Relaxed structures: I4/mmm Pt2Si(101) on R-3m Bi(0001)

4 cells of Pt2Si(101) on 3 of Bi(0001), with [1-1-1] along [10-10]; the film is strained by −0.5% and −5.0% in the plane and +3.3% along its normal. The learned potential PET-MAD placed the film on the substrate, for up to three pairs of terminations. DFT then relaxed up to 6 Å on each side of the interface, with the rest of the substrate held and the rest of the film rigid, and the same atoms of each slab alone.

The strained slab of I4/mmm Pt2Si(101) alone (32 Pt and 16 Si atoms), relaxed in r2SCAN+rVV10:
48
Lattice="0 7.8353 0 -6.7855 -3.9176 0 0 0 25.6" pbc="T T F"
Pt -4.516 0.002 7.054
Pt -1.124 1.961 7.053
Pt -4.516 3.92 7.053
Pt -1.124 5.879 7.053
Si -6.78 0.002 7.678
Si -3.387 1.961 7.678
Si -6.78 3.92 7.678
Si -3.387 5.879 7.678
Pt -5.649 -1.956 8.626
Pt -2.256 0.003 8.626
Pt -5.649 1.962 8.626
Pt -2.256 3.92 8.626
Pt -6.784 -3.909 10.246
Pt -3.392 -1.95 10.246
Pt -6.784 0.009 10.246
Pt -3.392 1.967 10.246
Si -5.654 -1.948 11.107
Si -2.261 0.011 11.107
Si -5.654 1.97 11.107
Si -2.261 3.928 11.107
Pt -4.524 0.014 11.97
Pt -1.131 1.973 11.97
Pt -4.524 3.931 11.97
Pt -1.131 5.89 11.97
Pt -5.715 -1.841 13.633
Pt -2.322 0.118 13.633
Pt -5.715 2.077 13.633
Pt -2.322 4.036 13.633
Si -4.585 0.121 14.489
Si -1.193 2.08 14.489
Si -4.585 4.039 14.489
Si -1.193 5.998 14.489
Pt -3.46 -1.828 15.338
Pt -0.068 0.131 15.338
Pt -3.46 2.09 15.338
Pt -0.068 4.048 15.338
Pt -4.595 0.137 16.951
Pt -1.202 2.096 16.951
Pt -4.595 4.055 16.951
Pt -1.202 6.014 16.951
Si -3.463 -1.82 17.926
Si -0.07 0.139 17.926
Si -3.463 2.098 17.926
Si -0.07 4.057 17.926
Pt -5.727 -1.819 18.535
Pt -2.334 0.14 18.535
Pt -5.727 2.099 18.535
Pt -2.334 4.058 18.535
